Relaxed structures from a DFT study of one Cu atom on free-standing monolayer 1H-WSe2 with O in place of one Se of the upper face

They can include metastable forms and reference structures, such as a clean host or a free molecule. Learned potentials proposed many of the starting structures, and made any amorphous part.

A slab (CuOSe53W27, net moment 1 μB), relaxed in r2SCAN+rVV10:
82
Lattice="14.8463 8.5715 0 -14.8463 8.5715 0 0 0 17" pbc="T T F"
Se -0.025 0.014 6.249
Se -1.679 2.856 6.442
Se 1.642 2.857 6.431
Se -11.565 8.596 6.424
Se 11.533 8.596 6.442
Se -1.654 14.291 6.431
Se 1.619 14.288 6.424
Se -4.975 2.872 6.467
Se 4.938 2.871 6.464
Se -9.912 5.722 6.453
Se -6.616 5.726 6.477
Se -3.32 5.715 6.476
Se -0.015 5.722 6.462
Se 3.286 5.718 6.474
Se 6.586 5.727 6.48
Se 9.883 5.723 6.462
Se -8.267 8.585 6.471
Se -4.965 8.58 6.483
Se -1.668 8.575 6.48
Se 1.635 8.578 6.478
Se 4.933 8.58 6.483
Se 8.237 8.588 6.476
Se -6.612 11.437 6.478
Se -3.31 11.437 6.474
Se -0.018 11.43 6.464
Se 3.277 11.437 6.471
Se 6.579 11.437 6.477
W -1.575 0.909 8.038
W 1.546 0.906 8.031
W -0.012 15.35 8.031
W -6.62 3.821 8.141
W -3.317 3.796 8.125
W -0.013 3.795 8.107
W 3.276 3.797 8.123
W 6.582 3.818 8.141
W -11.584 6.687 8.091
W -8.277 6.679 8.133
W -4.965 6.673 8.145
W -1.663 6.662 8.139
W 1.633 6.665 8.137
W 4.931 6.671 8.145
W 8.245 6.68 8.139
W 11.553 6.685 8.107
W -9.936 9.537 8.122
W -6.62 9.533 8.144
W -3.313 9.536 8.145
W -0.016 9.533 8.141
W 3.28 9.537 8.144
W 6.584 9.534 8.145
W 9.9 9.545 8.125
W -4.956 12.395 8.137
W -1.651 12.406 8.123
W 1.619 12.406 8.122
W 4.923 12.399 8.133
O -14.835 8.564 9.118
Se -1.611 2.813 9.805
Se 1.596 2.771 9.759
Se -4.961 2.863 9.806
Se 4.919 2.857 9.797
Se -9.949 5.743 9.785
Se -6.627 5.728 9.805
Se -3.309 5.699 9.802
Se -0.012 5.692 9.793
Se 3.275 5.697 9.801
Se 6.59 5.725 9.806
Se 9.91 5.734 9.793
Se -11.656 8.585 9.75
Se -8.292 8.584 9.798
Se -4.966 8.581 9.81
Se -1.663 8.572 9.806
Se 1.632 8.574 9.805
Se 4.931 8.581 9.81
Se 8.256 8.586 9.802
Se 11.604 8.559 9.805
Se -6.61 11.441 9.805
Se 6.572 11.445 9.805
Se -3.297 11.457 9.801
Se -0.016 11.453 9.797
Se 3.266 11.46 9.798
Se -1.602 14.374 9.759
Se 1.582 14.372 9.75
Cu -1.087 0.627 10.751

A slab (CuOSe53W27, net moment 1 μB), relaxed in r2SCAN+rVV10:
82
Lattice="14.8463 8.5715 0 -14.8463 8.5715 0 0 0 17" pbc="T T F"
Se -0.001 0.012 6.224
Se -4.96 2.872 6.433
Se -1.656 2.861 6.416
Se 1.654 2.861 6.416
Se 4.958 2.872 6.433
Se -9.899 5.724 6.429
Se -6.602 5.728 6.45
Se -3.303 5.723 6.445
Se -0.001 5.716 6.447
Se 3.301 5.723 6.445
Se 6.599 5.728 6.45
Se 9.897 5.724 6.429
Se -11.554 8.599 6.403
Se -8.254 8.587 6.446
Se 8.251 8.587 6.446
Se 11.551 8.599 6.403
Se -6.594 11.438 6.449
Se -3.294 11.437 6.447
Se -0.001 11.428 6.441
Se 3.292 11.437 6.447
Se 6.592 11.438 6.449
Se -1.637 14.288 6.4
Se 1.635 14.288 6.4
Se -4.949 8.582 6.456
Se -1.651 8.575 6.457
Se 1.648 8.575 6.457
Se 4.947 8.582 6.456
W -1.562 0.908 8.01
W 1.56 0.908 8.01
W -0.001 15.344 8.004
W -6.603 3.819 8.111
W -3.302 3.804 8.086
W -0.001 3.788 8.099
W 3.299 3.804 8.086
W 6.601 3.819 8.111
W -11.571 6.689 8.068
W -8.262 6.68 8.107
W -4.949 6.673 8.118
W -1.651 6.662 8.117
W 1.649 6.662 8.117
W 4.947 6.673 8.118
W 8.26 6.68 8.107
W 11.568 6.689 8.068
W -9.922 9.541 8.096
W -6.604 9.535 8.117
W -3.298 9.537 8.12
W -0.001 9.533 8.119
W 3.295 9.537 8.12
W 6.602 9.535 8.117
W 9.92 9.541 8.096
W -4.94 12.399 8.108
W -1.637 12.406 8.098
W 1.635 12.406 8.098
W 4.938 12.399 8.108
O -0.001 17.133 9.086
Se -11.64 8.586 9.731
Se 11.638 8.586 9.731
Se -1.597 14.372 9.726
Se 1.594 14.372 9.726
Se -1.607 2.775 9.776
Se 1.604 2.775 9.776
Se -4.939 2.862 9.769
Se 4.937 2.862 9.769
Se -9.933 5.744 9.759
Se -6.611 5.726 9.776
Se -3.296 5.696 9.776
Se -0.001 5.693 9.775
Se 3.294 5.696 9.776
Se 6.608 5.726 9.776
Se 9.93 5.744 9.759
Se -8.277 8.586 9.771
Se -4.952 8.581 9.784
Se -1.65 8.573 9.783
Se 1.648 8.573 9.783
Se 4.949 8.581 9.784
Se 8.275 8.586 9.771
Se -6.593 11.445 9.777
Se 6.59 11.445 9.778
Se -3.285 11.459 9.774
Se -0.001 11.455 9.773
Se 3.282 11.459 9.774
Cu -0.001 1.129 10.776

A slab (CuOSe53W27, net moment 1 μB), relaxed in r2SCAN+rVV10:
82
Lattice="14.8463 8.5715 0 -14.8463 8.5715 0 0 0 17" pbc="T T F"
Cu -0.001 15.158 6.089
Se -0.001 0.082 7.225
Se -1.669 2.862 7.513
Se 1.667 2.862 7.513
Se -9.881 5.714 7.545
Se 9.878 5.714 7.545
Se -11.537 8.598 7.499
Se 11.534 8.598 7.499
Se -0.001 11.401 7.537
Se -1.697 14.243 7.461
Se 1.695 14.243 7.461
Se -4.962 2.866 7.56
Se 4.96 2.866 7.56
Se -6.596 5.718 7.578
Se -3.304 5.713 7.572
Se -0.001 5.72 7.551
Se 3.302 5.713 7.572
Se 6.594 5.717 7.578
Se -8.245 8.577 7.569
Se -4.951 8.568 7.584
Se -1.654 8.562 7.575
Se 1.652 8.562 7.575
Se 4.949 8.568 7.584
Se 8.243 8.577 7.569
Se -6.598 11.427 7.576
Se -3.305 11.415 7.562
Se 3.302 11.415 7.561
Se 6.596 11.427 7.576
W 1.556 0.897 9.099
W 13.288 9.469 9.098
W -0.001 15.347 9.053
W -6.601 3.811 9.24
W -3.295 3.79 9.218
W -0.001 3.784 9.181
W 3.293 3.79 9.219
W 6.599 3.811 9.24
W -11.563 6.692 9.17
W -8.256 6.672 9.233
W -4.947 6.661 9.247
W -1.647 6.652 9.235
W 1.645 6.652 9.235
W 4.945 6.661 9.247
W 8.254 6.672 9.233
W 11.561 6.692 9.17
W -9.918 9.531 9.214
W -6.603 9.525 9.245
W -3.297 9.524 9.242
W -0.001 9.519 9.233
W 3.295 9.524 9.242
W 6.601 9.525 9.245
W 9.916 9.531 9.214
W -4.939 12.391 9.226
W -1.63 12.385 9.2
W 1.628 12.385 9.2
W 4.937 12.391 9.226
O -0.001 17.129 10.096
Se -1.609 2.757 10.832
Se 1.607 2.758 10.832
Se -11.652 8.579 10.828
Se 11.65 8.579 10.828
Se -1.577 14.374 10.796
Se 1.575 14.374 10.795
Se 4.933 2.847 10.893
Se -9.943 5.741 10.874
Se -6.609 5.716 10.907
Se -3.288 5.685 10.9
Se -0.001 5.666 10.883
Se 3.286 5.685 10.901
Se 6.607 5.716 10.907
Se 9.94 5.741 10.873
Se -8.279 8.578 10.897
Se -4.949 8.572 10.911
Se -1.646 8.562 10.902
Se 1.644 8.562 10.902
Se 4.947 8.572 10.911
Se 8.277 8.578 10.897
Se -6.588 11.439 10.902
Se -0.001 11.448 10.881
Se 6.586 11.439 10.902
Se 9.911 11.418 10.893
Se -3.275 11.455 10.888
Se 3.272 11.455 10.888

A slab (CuOSe53W27, net moment 1 μB), relaxed in r2SCAN+rVV10:
82
Lattice="14.8463 8.5715 0 -14.8463 8.5715 0 0 0 17" pbc="T T F"
Cu 13.09 7.558 5.981
Se 0.012 0.008 7.359
Se 1.67 2.847 7.632
Se -1.661 2.858 7.611
Se 9.885 5.708 7.642
Se -11.546 8.595 7.631
Se 11.536 8.594 7.586
Se -1.636 14.266 7.586
Se 1.645 14.276 7.611
Se 4.958 2.863 7.673
Se -9.894 5.715 7.66
Se -6.602 5.719 7.685
Se -3.304 5.71 7.677
Se 0.002 5.717 7.66
Se 3.301 5.711 7.681
Se 6.596 5.718 7.685
Se -8.251 8.576 7.681
Se -4.952 8.568 7.692
Se -1.653 8.565 7.685
Se 1.651 8.567 7.686
Se 4.944 8.572 7.692
Se 8.239 8.58 7.674
Se -6.597 11.425 7.684
Se -3.296 11.417 7.674
Se -0.002 11.411 7.666
Se 3.293 11.427 7.677
Se 6.591 11.43 7.686
Se 9.88 11.437 7.666
W 1.558 0.9 9.242
W 13.295 9.465 9.191
W -0.003 15.354 9.191
W -6.603 3.812 9.348
W -3.294 3.782 9.32
W 0.002 3.78 9.29
W 3.294 3.79 9.332
W 6.6 3.811 9.348
W -11.571 6.684 9.29
W -8.262 6.671 9.343
W -1.647 6.652 9.341
W 1.646 6.653 9.343
W 8.261 6.675 9.334
W 11.569 6.68 9.263
W -9.917 9.53 9.332
W -0.001 9.52 9.348
W 9.905 9.533 9.331
W -4.937 12.389 9.334
W -1.638 12.384 9.331
W 1.628 12.4 9.32
W 4.936 12.391 9.341
W -4.949 6.659 9.353
W 4.945 6.663 9.354
W -6.604 9.523 9.354
W -3.298 9.523 9.352
W 3.292 9.529 9.353
W 6.597 9.526 9.353
O 14.843 8.57 10.228
Se -1.609 2.751 10.932
Se 11.651 8.577 10.924
Se -1.593 14.374 10.924
Se 1.578 14.375 10.932
Se -4.936 2.849 11.001
Se 1.608 2.771 10.955
Se 4.937 2.851 11.006
Se -6.61 5.716 11.014
Se -3.289 5.679 11.003
Se -0.002 5.666 10.989
Se 3.289 5.689 11.01
Se 6.612 5.719 11.009
Se 9.945 5.742 10.974
Se -11.643 8.58 10.955
Se -8.276 8.576 11.009
Se -4.95 8.568 11.018
Se -1.648 8.558 11.012
Se 1.645 8.561 11.014
Se 4.945 8.573 11.019
Se 8.272 8.576 11.006
Se -6.587 11.439 11.009
Se -3.284 11.449 11.006
Se -0.002 11.445 11.001
Se 6.587 11.437 11.012
Se 3.273 11.456 11.003
Se 4.906 14.309 10.989

A slab (CuOSe53W27, net moment 1 μB), relaxed in r2SCAN+rVV10:
82
Lattice="14.8463 8.5715 0 -14.8463 8.5715 0 0 0 17" pbc="T T F"
Cu -0.001 2.025 5.982
Se -0.001 17.125 7.359
Se -1.675 2.852 7.586
Se 1.673 2.852 7.586
Se -0.001 5.725 7.642
Se -11.542 8.578 7.61
Se 11.54 8.577 7.61
Se -1.631 14.27 7.631
Se 1.629 14.27 7.631
Se -4.965 2.865 7.666
Se 4.962 2.865 7.666
Se -6.603 5.717 7.686
Se -3.312 5.715 7.674
Se 3.31 5.715 7.674
Se 6.601 5.717 7.686
Se -8.251 8.575 7.677
Se -4.952 8.573 7.692
Se -1.655 8.569 7.684
Se 1.652 8.569 7.684
Se 4.95 8.573 7.692
Se 8.249 8.575 7.677
Se -6.595 11.427 7.685
Se -3.296 11.426 7.681
Se -0.001 11.415 7.673
Se 3.293 11.426 7.681
Se 6.592 11.427 7.685
Se -4.952 14.28 7.66
Se 4.949 14.28 7.66
W -1.55 0.894 9.19
W 1.548 0.894 9.19
W -0.001 15.341 9.242
W -3.304 3.795 9.331
W -0.001 3.781 9.263
W 3.302 3.795 9.331
W -1.65 6.649 9.334
W 1.648 6.649 9.334
W -8.264 6.669 9.34
W 8.261 6.669 9.34
W -9.926 9.53 9.32
W -0.001 9.519 9.348
W 9.923 9.53 9.32
W -8.245 12.381 9.348
W -4.94 12.388 9.343
W -1.636 12.392 9.331
W 1.634 12.392 9.331
W 4.938 12.388 9.343
W 8.243 12.381 9.348
W -3.274 15.248 9.29
W 3.272 15.248 9.29
W -4.951 6.663 9.353
W 4.949 6.663 9.353
W -6.607 9.524 9.353
W -3.299 9.526 9.353
W 3.296 9.526 9.353
W 6.605 9.524 9.353
O -0.001 0.001 10.228
Se -1.603 2.761 10.924
Se 1.601 2.761 10.924
Se -11.661 8.586 10.932
Se 11.658 8.586 10.932
Se 4.933 2.847 11.001
Se -9.94 5.737 10.989
Se -6.612 5.717 11.012
Se -3.291 5.688 11.006
Se -0.001 5.656 10.974
Se 3.289 5.688 11.006
Se 6.61 5.717 11.012
Se 9.938 5.737 10.989
Se -8.286 8.577 11.003
Se -4.953 8.571 11.018
Se -1.648 8.554 11.009
Se 1.645 8.554 11.009
Se 4.95 8.571 11.018
Se 8.283 8.577 11.003
Se -6.593 11.435 11.014
Se -3.283 11.448 11.009
Se -0.001 11.439 11.006
Se 3.281 11.448 11.009
Se 6.591 11.435 11.014
Se 9.911 11.419 11.001
Se -1.596 14.362 10.955
Se 1.594 14.362 10.955

A slab (CuOSe53W27, net moment 1 μB), relaxed in r2SCAN+rVV10:
82
Lattice="14.8463 8.5715 0 -14.8463 8.5715 0 0 0 17" pbc="T T F"
Se 0.012 0.007 5.927
Se -1.665 2.849 6.118
Se 1.665 2.844 6.146
Se -0.004 5.72 6.148
Se 9.898 5.715 6.147
Se -11.551 8.592 6.146
Se 11.555 8.589 6.12
Se -1.631 14.285 6.12
Se 1.635 14.278 6.118
Se 4.951 14.28 6.148
Se -4.959 2.862 6.154
Se 4.949 2.858 6.184
Se -6.606 5.721 6.175
Se -3.307 5.713 6.165
Se 3.299 5.696 6.184
Se 6.6 5.718 6.172
Se -8.265 8.582 6.184
Se -4.957 8.575 6.181
Se -1.656 8.572 6.17
Se 1.651 8.562 6.175
Se 4.947 8.563 6.181
Se 8.252 8.576 6.164
Se -6.594 11.429 6.172
Se -3.293 11.431 6.164
Se -0.001 11.418 6.155
Se 3.294 11.423 6.165
Se 6.595 11.424 6.17
W -1.549 0.899 7.724
W 0.003 15.353 7.725
W 1.548 0.894 7.753
W -3.298 3.79 7.814
W -0.016 3.794 7.78
W 3.29 3.784 7.85
W 6.61 3.817 7.83
W -8.267 6.668 7.837
W -4.951 6.664 7.839
W -1.652 6.659 7.827
W 1.641 6.651 7.837
W 4.948 6.656 7.847
W 8.263 6.673 7.828
W 11.57 6.68 7.785
W -9.925 9.53 7.85
W -6.608 9.53 7.847
W -3.298 9.531 7.838
W -0.003 9.523 7.833
W 3.295 9.525 7.84
W 6.604 9.522 7.838
W 9.92 9.529 7.814
W -4.936 12.392 7.828
W -1.634 12.399 7.815
W 1.633 12.393 7.814
W 4.94 12.384 7.828
W 8.246 12.38 7.833
W 3.278 15.233 7.78
O 14.839 8.568 8.766
Se -1.62 2.774 9.442
Se 11.644 8.582 9.441
Se -1.593 14.366 9.441
Se 1.592 14.354 9.442
Se -4.937 2.849 9.489
Se 1.594 2.771 9.485
Se 4.941 2.853 9.538
Se -6.609 5.714 9.5
Se -3.294 5.69 9.492
Se -0.012 5.678 9.484
Se 3.286 5.696 9.512
Se 6.616 5.72 9.503
Se 9.936 5.737 9.478
Se -11.651 8.567 9.485
Se -8.271 8.57 9.512
Se -4.949 8.573 9.505
Se -1.65 8.566 9.498
Se 1.643 8.564 9.5
Se 4.95 8.571 9.505
Se 8.278 8.577 9.493
Se -6.585 11.442 9.503
Se -0.002 11.444 9.489
Se 3.28 11.446 9.492
Se 6.593 11.432 9.498
Se -3.28 11.453 9.493
Se 4.911 14.294 9.484
Cu 3.293 1.901 11.073

A slab (CuOSe53W27, net moment 1 μB), relaxed in r2SCAN+rVV10:
82
Lattice="14.8463 8.5715 0 -14.8463 8.5715 0 0 0 17" pbc="T T F"
Cu 3.336 1.927 6.005
Se 14.838 8.567 7.385
Se -1.67 2.853 7.61
Se 1.65 2.852 7.568
Se 4.963 2.866 7.609
Se -0.011 5.722 7.639
Se 3.299 5.719 7.642
Se 9.898 5.715 7.644
Se -11.552 8.576 7.568
Se -8.245 8.57 7.642
Se 11.549 8.588 7.612
Se -1.635 14.28 7.612
Se 1.636 14.271 7.61
Se 4.949 14.273 7.639
Se -4.959 2.862 7.652
Se -6.601 5.715 7.665
Se -3.306 5.712 7.662
Se 6.608 5.721 7.663
Se -4.949 8.573 7.671
Se -1.655 8.573 7.667
Se 1.648 8.57 7.665
Se 4.95 8.571 7.671
Se 8.252 8.577 7.661
Se -6.588 11.434 7.663
Se -3.293 11.431 7.661
Se -0.002 11.419 7.652
Se 3.294 11.425 7.662
Se 6.596 11.424 7.667
W -1.546 0.899 9.204
W 1.551 0.896 9.179
W 0.005 15.356 9.204
W -3.297 3.789 9.311
W -0.015 3.795 9.284
W 3.289 3.785 9.277
W 6.61 3.817 9.334
W -8.266 6.669 9.315
W -4.95 6.664 9.332
W -1.651 6.659 9.324
W 1.642 6.651 9.315
W 4.948 6.657 9.326
W 8.263 6.673 9.324
W 11.57 6.681 9.278
W -9.925 9.528 9.277
W -6.608 9.529 9.326
W -3.298 9.531 9.334
W -0.002 9.524 9.33
W 3.295 9.525 9.333
W 6.605 9.522 9.334
W 9.921 9.53 9.311
W -4.936 12.392 9.324
W -1.633 12.399 9.311
W 1.633 12.394 9.311
W 4.941 12.384 9.324
W 8.246 12.38 9.33
W 3.279 15.234 9.285
O 0.01 0.007 10.227
Se -1.611 2.768 10.934
Se 1.612 2.764 10.909
Se -11.647 8.586 10.909
Se 11.652 8.584 10.93
Se -1.587 14.372 10.931
Se 1.592 14.364 10.934
Se -4.936 2.849 10.987
Se 4.926 2.845 10.959
Se -6.614 5.72 10.99
Se -3.294 5.69 10.989
Se -0.004 5.677 10.975
Se 3.287 5.674 10.97
Se 6.608 5.718 10.993
Se 9.936 5.737 10.975
Se -8.29 8.582 10.97
Se -4.957 8.575 10.994
Se -1.65 8.565 10.995
Se 1.646 8.556 10.99
Se 4.947 8.564 10.994
Se 8.278 8.577 10.99
Se -6.591 11.436 10.993
Se -0.001 11.444 10.987
Se 3.281 11.446 10.989
Se 6.592 11.432 10.995
Se -3.28 11.454 10.99
Se 4.914 14.302 10.975

A slab (CuOSe53W27, net moment 1 μB), relaxed in r2SCAN+rVV10:
82
Lattice="14.8463 8.5715 0 -14.8463 8.5715 0 0 0 17" pbc="T T F"
Se 0.263 16.856 6.554
Se -1.765 3.268 6.765
Se 1.693 2.804 6.897
Se -3.324 5.989 6.929
Se 8.079 8.446 6.926
Se 11.422 8.437 6.928
Se -11.398 8.496 6.902
Se 1.767 14.159 6.935
Se 6.539 5.646 7.032
Se -6.542 5.694 7.034
Se 3.281 5.692 7.011
Se 0.015 5.874 6.951
Se -8.196 8.543 7.022
Se 4.914 8.531 7.039
Se 1.664 8.609 7.025
Se -4.951 8.654 7.048
Se -1.631 8.683 7.033
Se -9.896 11.387 7.005
Se -6.612 11.416 7.04
Se 0.027 11.445 7.018
Se 3.358 11.389 7.02
Se 6.657 11.383 7.032
Se -3.288 11.467 7.044
Se -5.024 14.22 7.001
Se 5.044 14.223 6.999
Se -1.611 14.296 7.012
Se 10 11.339 7.072
Cu -0.462 1.601 7.599
W -13.12 9.315 8.494
W 0.193 15.26 8.55
W -2.875 1.694 8.551
W 3.266 3.748 8.642
W 0.022 3.95 8.55
W -3.242 4.216 8.646
W 3.37 15.192 8.616
W -6.537 3.775 8.687
W -8.196 6.639 8.688
W 4.911 6.618 8.698
W 8.177 6.613 8.695
W -4.938 6.748 8.706
W 1.647 6.696 8.674
W -1.644 6.775 8.676
W 9.639 9.237 8.656
W -9.877 9.471 8.663
W -6.606 9.537 8.716
W 3.307 9.515 8.706
W 6.579 9.463 8.699
W -3.288 9.586 8.718
W 0.032 9.574 8.703
W -8.281 12.331 8.7
W 1.706 12.346 8.677
W 5.005 12.337 8.688
W -4.968 12.375 8.709
W -1.605 12.409 8.689
W -3.371 15.145 8.651
O 0.264 16.915 9.482
Se 1.55 2.686 10.178
Se 10.053 11.336 10.23
Se -1.62 3.021 10.252
Se 3.25 5.639 10.336
Se 0.008 5.748 10.324
Se -11.559 8.511 10.3
Se 11.538 8.504 10.278
Se -9.96 11.373 10.335
Se 1.712 14.289 10.304
Se 4.985 14.259 10.331
Se -1.538 14.413 10.261
Se 6.54 5.648 10.37
Se -6.554 5.683 10.359
Se -3.285 5.911 10.435
Se -8.252 8.541 10.363
Se 4.919 8.526 10.37
Se 8.126 8.462 10.446
Se -4.95 8.638 10.387
Se -1.617 8.648 10.372
Se 1.658 8.577 10.37
Se -6.623 11.426 10.384
Se 3.344 11.422 10.367
Se 6.661 11.395 10.354
Se -3.267 11.492 10.375
Se 0.037 11.474 10.368
Se -4.985 14.262 10.372

A slab (CuOSe53W27, net moment 1 μB), relaxed in r2SCAN+rVV10:
82
Lattice="14.8463 8.5715 0 -14.8463 8.5715 0 0 0 17" pbc="T T F"
Se 0.43 16.885 6.462
Cu 13.376 9.418 6.783
Se 11.288 8.389 6.943
Se -1.593 3.169 6.979
Se -3.293 5.931 7.028
Se -11.38 8.535 6.976
Se 8.049 8.457 7.019
Se 1.741 14.172 6.995
Se -1.614 14.259 6.995
Se 1.647 2.812 7.052
Se 6.536 5.65 7.116
Se -6.533 5.683 7.118
Se 3.281 5.693 7.112
Se 0.03 5.853 7.071
Se -8.188 8.541 7.096
Se 4.901 8.535 7.131
Se -4.938 8.624 7.131
Se 1.666 8.6 7.124
Se -1.626 8.653 7.124
Se -9.891 11.404 7.08
Se -6.615 11.403 7.11
Se -3.293 11.445 7.11
Se 0.029 11.43 7.09
Se 3.352 11.396 7.095
Se 6.655 11.386 7.118
Se -5.03 14.207 7.073
Se 5.04 14.229 7.063
Se -4.81 2.777 7.167
W -13.174 9.322 8.548
W 0.084 15.281 8.531
W 3.292 3.75 8.74
W 0.068 3.963 8.721
W -11.49 6.64 8.662
W 9.618 9.254 8.749
W -9.859 9.496 8.735
W 11.96 10.227 8.67
W -1.61 12.427 8.735
W 1.7 12.366 8.74
W -3.314 15.125 8.687
W -6.531 3.769 8.773
W -3.208 4.174 8.759
W -8.2 6.637 8.761
W 4.913 6.623 8.793
W 8.176 6.615 8.77
W -4.922 6.72 8.793
W 1.656 6.695 8.787
W -1.636 6.753 8.784
W -6.598 9.526 8.792
W 3.3 9.531 8.797
W 6.561 9.47 8.791
W -3.28 9.572 8.795
W 0.029 9.568 8.789
W -8.272 12.329 8.78
W -4.974 12.363 8.773
W 4.994 12.351 8.763
O -14.682 8.513 9.381
Se 1.584 2.667 10.29
Se -11.583 8.528 10.331
Se 10.044 11.336 10.338
Se -1.527 14.42 10.313
Se 1.641 14.358 10.309
Se -1.575 2.946 10.363
Se 3.268 5.641 10.441
Se -6.56 5.679 10.438
Se -8.25 8.537 10.437
Se 11.499 8.467 10.355
Se -9.934 11.372 10.428
Se 6.647 11.408 10.437
Se -3.262 11.496 10.433
Se 0.028 11.493 10.425
Se 3.327 11.454 10.447
Se -4.956 14.261 10.415
Se 4.957 14.279 10.395
Se 6.554 5.646 10.452
Se 0.018 5.775 10.461
Se -3.276 5.881 10.538
Se 4.908 8.536 10.464
Se 8.11 8.46 10.531
Se -4.942 8.623 10.463
Se -1.62 8.649 10.462
Se 1.658 8.595 10.466
Se -6.61 11.419 10.46

A slab (CuOSe53W27, net moment 1 μB), relaxed in r2SCAN+rVV10:
82
Lattice="14.8463 8.5715 0 -14.8463 8.5715 0 0 0 17" pbc="T T F"
Se 0 0 6.633
Se -4.951 2.857 6.789
Se -1.642 2.854 6.803
Se -9.889 5.732 6.843
Se -6.596 5.718 6.831
Se -3.292 5.713 6.808
Se 0.019 5.714 6.843
Se 3.303 5.748 6.828
Se 9.883 5.707 6.792
Se -8.218 8.559 6.829
Se -4.951 8.574 6.839
Se -1.648 8.571 6.805
Se 1.653 8.572 6.832
Se 4.949 8.57 6.84
Se 8.247 8.572 6.798
Se 11.546 8.585 6.763
Se -3.3 11.429 6.798
Se -0.002 11.427 6.789
Se 3.301 11.437 6.809
Se 6.598 11.431 6.806
Se -1.639 14.279 6.763
Se 1.65 14.294 6.803
Se 6.578 5.703 6.853
Se -6.62 11.418 6.853
Se 1.683 2.828 7.003
Se -11.556 8.614 7.003
Se 4.897 2.827 7.053
W 11.557 6.673 8.428
W 13.252 9.452 8.404
W -0.036 15.322 8.404
W -3.309 3.793 8.462
W -0.051 3.822 8.516
W 6.649 3.84 8.547
W -8.219 6.676 8.526
W -4.93 6.653 8.489
W -1.651 6.675 8.481
W 1.672 6.688 8.526
W 4.932 6.682 8.532
W 8.256 6.682 8.476
W -6.595 9.503 8.532
W -3.282 9.535 8.477
W -0.009 9.539 8.472
W 3.296 9.548 8.489
W 6.616 9.534 8.477
W 9.912 9.524 8.452
W -4.932 12.382 8.476
W -1.643 12.394 8.453
W 1.629 12.381 8.462
W 4.955 12.377 8.482
W 8.256 12.367 8.472
W 3.284 15.188 8.516
W 1.396 0.805 8.566
W 3.252 4.039 8.635
W -9.724 9.368 8.635
O 14.713 8.495 9.516
Cu 3.257 1.882 9.763
Se -1.694 2.773 10.119
Se -3.285 5.689 10.143
Se 9.929 5.733 10.12
Se -1.646 8.582 10.144
Se 8.278 8.585 10.136
Se 11.601 8.561 10.1
Se -3.274 11.448 10.136
Se -0.014 11.444 10.131
Se 6.61 11.428 10.144
Se 9.904 11.41 10.131
Se 3.284 11.454 10.144
Se -1.633 14.338 10.101
Se 1.553 14.29 10.119
Se -6.565 5.679 10.156
Se -0.029 5.747 10.166
Se 6.636 5.768 10.18
Se -4.901 8.561 10.156
Se 1.635 8.619 10.156
Se 4.963 8.619 10.157
Se -6.534 11.435 10.18
Se 4.963 14.245 10.167
Se 3.293 5.863 10.303
Se -8.123 8.493 10.303
Se 1.364 2.894 10.367
Se 5.131 2.962 10.358
Se -11.659 8.307 10.367

A slab (CuOSe53W27, net moment 1 μB), relaxed in r2SCAN+rVV10:
82
Lattice="14.8463 8.5715 0 -14.8463 8.5715 0 0 0 17" pbc="T T F"
Se 14.65 8.471 6.469
Se -1.895 14.133 6.587
Se -9.703 5.645 6.721
Se -11.322 8.514 6.728
Se 1.636 14.405 6.748
Se 9.778 5.69 6.794
Se 8.235 8.591 6.836
Se 11.455 8.573 6.756
Se -3.359 11.371 6.813
Se 6.666 11.433 6.843
Se 0.001 11.451 6.784
Se 3.32 11.484 6.81
Se -4.89 2.88 6.858
Se -1.547 2.855 6.919
Se 4.932 2.934 6.949
Se -6.506 5.72 6.865
Se -3.231 5.694 6.889
Se 0.052 5.733 6.926
Se 6.559 5.742 6.876
Se 3.312 5.792 6.907
Se -4.924 8.549 6.864
Se -8.179 8.59 6.859
Se -1.63 8.575 6.853
Se 1.668 8.614 6.869
Se 4.958 8.632 6.854
Se -6.633 11.423 6.868
Se 1.698 2.828 7.126
W -13.301 8.117 8.221
W -0.425 15.141 8.256
W -11.237 6.581 8.4
W 11.47 6.625 8.405
W 13.169 9.377 8.394
W -1.699 12.388 8.427
W 1.634 12.468 8.42
W -6.542 3.815 8.524
W -8.183 6.659 8.512
W -4.88 6.662 8.545
W 8.221 6.693 8.508
W -6.558 9.514 8.541
W -3.291 9.518 8.515
W 9.9 9.527 8.495
W -9.785 9.552 8.548
W 0.003 9.591 8.499
W 3.315 9.613 8.51
W 6.623 9.556 8.518
W -4.97 12.38 8.491
W 5.004 12.408 8.485
W -3.239 3.777 8.551
W 6.613 3.851 8.565
W -1.614 6.704 8.552
W 1.679 6.751 8.581
W 4.957 6.767 8.553
W 0.035 3.904 8.67
W 3.363 4.009 8.678
Cu 2.386 1.69 9.031
O -0.202 16.928 9.327
Se 1.55 14.538 9.917
Se 9.873 5.721 10.142
Se -11.517 8.514 10.145
Se 11.567 8.512 10.118
Se -3.298 11.443 10.146
Se 0.005 11.541 10.109
Se 3.271 11.554 10.131
Se -1.762 14.276 10.135
Se -1.573 2.692 10.171
Se -4.907 2.837 10.193
Se -9.799 5.687 10.215
Se -6.537 5.713 10.194
Se -3.24 5.691 10.216
Se 6.608 5.776 10.211
Se -8.185 8.557 10.215
Se -4.905 8.569 10.208
Se -1.624 8.634 10.191
Se 8.268 8.592 10.181
Se 1.658 8.698 10.191
Se 4.961 8.683 10.199
Se -6.567 11.439 10.198
Se 6.634 11.452 10.177
Se 5.021 2.9 10.26
Se 0.007 5.85 10.267
Se 3.353 5.915 10.292
Se 1.663 3.246 10.531
